Relaxed point defects in Mo5W8Te26 (Ama2)

Each is one defect in a periodic cell, named by the atoms that it adds and removes. Nearby atoms may have rearranged, and its site needn't be the most stable one. Unless it was free, the lattice is the bulk crystal's, which may come from another functional.

One Te vacancy (Mo10Te51W16), relaxed in r2SCAN+rVV10:
77
Lattice="0 11.0516 -6.3815 0 -11.0516 -6.3815 -14.9123 0 -12.763" pbc="T T T"
Te -13.057 -1.364 -21.704
Te -12.979 2.086 -20.554
Mo -11.236 -1.912 -19.76
Te -12.981 5.362 -19.635
Te -13.021 -3.899 -19.259
Te -13.059 8.862 -18.782
W -11.144 1.664 -18.551
Te -9.443 -0.467 -18.284
Te -12.964 -0.384 -18.234
Te -13.049 -9.842 -17.738
W -11.14 4.627 -17.724
W -11.227 -4.441 -17.286
Te -9.11 2.901 -17.284
Te -12.994 -6.453 -16.783
Te -9.447 -6.454 -16.805
W -11.252 8.292 -16.826
W -11.198 -1.039 -16.292
Te -12.957 6.164 -16.343
Te -9.462 6.282 -16.341
W -11.25 -10.428 -15.77
Te -13.014 -3.027 -15.791
Te -9.427 -3.047 -15.78
W -11.144 2.429 -15.573
Te -5.535 3.045 -15.6
Te -12.972 0.484 -14.925
Mo -11.198 -7.022 -14.788
Te -9.449 0.423 -14.82
Te -5.523 -0.365 -14.624
Te -9.443 -9.024 -14.273
Mo -11.198 5.717 -14.335
Te -12.981 3.716 -13.969
Te -9.425 3.714 -13.874
Mo -11.234 -3.618 -13.817
Te -5.551 -3.753 -13.653
Mo -3.732 3.62 -13.653
Te -9.424 -5.603 -13.305
Te -5.546 5.588 -13.162
Mo -11.251 -0.19 -12.855
Te -9.421 7.172 -12.868
Te -5.542 -7.157 -12.674
Mo -3.739 0.219 -12.654
Te -9.447 -2.181 -12.381
Te -5.538 2.208 -12.188
Te -1.937 2.206 -12.188
W -11.234 3.161 -11.899
W -3.74 -3.169 -11.706
Te -9.454 1.192 -11.363
Te -5.544 -1.197 -11.189
Te -1.938 -1.197 -11.186
W -3.74 6.159 -11.209
W -3.74 -6.61 -10.712
Te -5.539 8.146 -10.712
Te -5.513 -4.601 -10.219
Te -1.969 -4.599 -10.218
W -3.737 2.756 -10.225
W -3.737 -9.983 -9.716
Te -5.52 4.748 -9.707
Te -1.958 4.75 -9.707
Te -1.927 -8.007 -9.233
W -3.742 -0.648 -9.225
Te -9.447 -1.353 -8.953
Te -5.535 1.34 -8.751
Te -1.941 1.337 -8.75
W -3.738 8.697 -8.743
Mo -3.742 -4.036 -8.231
Te -1.952 10.686 -8.242
Te -5.547 -2.056 -7.747
Te -1.941 -2.056 -7.745
Mo -3.736 5.323 -7.733
Te -1.925 7.299 -7.27
Te -1.931 -5.459 -6.781
Mo -3.739 1.923 -6.789
Te -1.93 3.89 -6.287
W -3.743 -1.478 -5.794
Te -5.532 0.514 -5.304
Te -1.949 0.511 -5.306
Te -1.943 -2.904 -4.334
